Relaxed surfaces of Ba2SiS4 (P21/m)

Miller indices refer to the conventional cell with roughly a = 6.8 Å, b = 6.8 Å, c = 8.6 Å, beta = 108.5°. A slab's termination, or an adsorbate's site, needn't be the most stable one. Unless it was free, the lattice is the bulk crystal's, which may come from another functional.

A (10-1) slab (8 Ba, 16 S and 4 Si atoms), relaxed in r2SCAN+rVV10:
28
Lattice="6.7272 0 0 0 9.1572 0 0 0 25.8541" pbc="T T F"
Ba 1.682 8.387 8.061
S 1.682 5.335 8.326
S 0.028 1.789 8.498
S 3.336 1.789 8.498
Ba 5.045 4.452 8.732
S 5.045 7.906 8.738
Si 5.045 0.834 9.272
Si 1.682 5.637 10.416
S 1.682 7.695 11.064
Ba 1.682 1.937 11.257
S 0.009 4.704 11.327
S 3.355 4.704 11.327
S 5.045 1.201 11.401
Ba 5.045 7.333 11.895
Ba 1.682 5.724 13.959
S 1.682 2.699 14.453
S 3.373 8.353 14.527
S 6.718 8.353 14.527
Ba 5.045 1.962 14.597
S 5.045 5.362 14.79
Si 5.045 7.419 15.439
Si 1.682 3.066 16.582
S 1.682 5.151 17.116
Ba 1.682 8.604 17.122
S 3.391 2.11 17.356
S 6.699 2.11 17.356
S 5.045 7.722 17.528
Ba 5.045 4.67 17.793

A (101) slab (12 Ba, 24 S and 6 Si atoms), relaxed in r2SCAN+rVV10:
42
Lattice="6.7272 0 0 0 12.7042 0 0 0 27.8723" pbc="T T F"
S 1.682 11.345 7.852
S 0.035 2.245 8.338
S 3.329 2.245 8.338
Ba 5.045 12.168 8.452
S 1.682 7.931 9.135
Ba 1.682 4.753 9.334
Si 5.045 2.752 9.419
Si 1.682 10.036 9.489
S 5.045 4.87 9.802
Ba 5.045 7.999 10.219
Ba 1.682 0.711 10.57
S 3.371 10.575 10.7
S 6.72 10.575 10.7
S 5.045 1.494 11.193
S 1.682 3.523 12.247
S 0.008 7.059 12.729
S 3.356 7.059 12.729
Ba 5.045 4.207 12.836
Ba 1.682 9.702 13.322
S 1.682 0.192 13.669
Si 5.045 7.608 13.879
Si 1.682 2.285 13.994
S 5.045 9.702 14.203
Ba 5.045 0.192 14.55
Ba 1.682 5.686 15.036
S 3.371 2.835 15.143
S 6.719 2.835 15.143
S 5.045 6.371 15.625
S 1.682 8.399 16.68
S 0.007 12.023 17.172
S 3.356 12.023 17.172
Ba 5.045 9.183 17.303
Ba 1.682 1.894 17.653
S 1.682 5.024 18.07
Si 5.045 12.562 18.384
Ba 5.045 5.141 18.538
Si 1.682 7.142 18.453
S 5.045 1.963 18.737
Ba 1.682 10.43 19.42
S 3.399 7.649 19.535
S 6.692 7.649 19.535
S 5.045 11.253 20.02
